Relaxed surfaces of NbMgTi2N4 (Cmmm)

Miller indices refer to the conventional cell with roughly a = 8.5 Å, b = 6.0 Å, c = 3.0 Å. A slab's termination, or an adsorbate's site, needn't be the most stable one. Unless it was free, the lattice is the bulk crystal's, which may come from another functional.

A (100) slab (3 Mg, 12 N, 3 Nb and 6 Ti atoms), relaxed in r2SCAN with the first 8 atoms held:
24
Lattice="3.0226 0 0 0 6.1014 0 0 0 25.519" pbc="T T F"
Mg 0 0 11.68
N 1.511 1.523 11.68
Nb 0 3.051 11.68
N 1.511 4.579 11.68
N 0 0 13.813
Ti 1.511 1.525 13.826
N 0 3.051 13.839
Ti 1.511 4.576 13.826
N 1.511 1.457 7.339
Mg 0 3.051 7.312
N 1.511 4.644 7.339
Nb 0 0 7.556
N 0 0 9.5
N 0 3.051 9.465
Ti 1.511 1.66 9.613
Ti 1.511 4.441 9.613
Nb 0 0 15.987
N 1.511 1.55 15.956
Mg 0 3.051 15.95
N 1.511 4.551 15.956
Ti 1.511 1.513 17.96
Ti 1.511 4.589 17.96
N 0 3.051 18.122
N 0 0 18.206

A (021) slab (5 Mg, 20 N, 5 Nb and 10 Ti atoms), relaxed in r2SCAN:
40
Lattice="6.0705 0 0 0.0057 6.0705 0 0 0 23.3726" pbc="T T F"
N 1.566 1.564 7.272
N 4.536 4.532 7.301
Mg 6.053 6.047 7.308
N 4.565 1.57 7.413
N 1.574 4.564 7.413
Nb 3.116 3.114 7.518
Ti 2.999 0.089 7.558
Ti 0.092 2.999 7.558
N 0.008 0.008 9.491
Nb 1.533 1.531 9.502
N 3.08 3.077 9.477
N 3.105 0.02 9.559
Ti 4.691 1.484 9.601
N 0.023 3.105 9.559
Mg 4.592 4.588 9.554
Ti 1.489 4.69 9.601
Nb 0.056 0.056 11.686
Ti 3.092 0.056 11.686
N 1.588 1.587 11.684
N 4.587 1.598 11.686
Ti 0.059 3.092 11.686
Mg 3.094 3.092 11.686
N 1.602 4.585 11.686
N 4.601 4.596 11.688
N 3.078 0.093 13.814
Ti 4.7 1.493 13.772
Mg 1.596 1.595 13.819
N 0.095 3.078 13.814
Ti 1.498 4.699 13.772
N 0.105 0.105 13.882
N 3.109 3.106 13.895
Nb 4.656 4.652 13.87
Ti 3.184 0.024 15.814
Ti 0.027 3.184 15.814
Nb 3.072 3.07 15.855
N 4.614 1.62 15.96
N 1.624 4.613 15.96
Mg 0.136 0.136 16.065
N 1.653 1.651 16.071
N 4.623 4.619 16.101
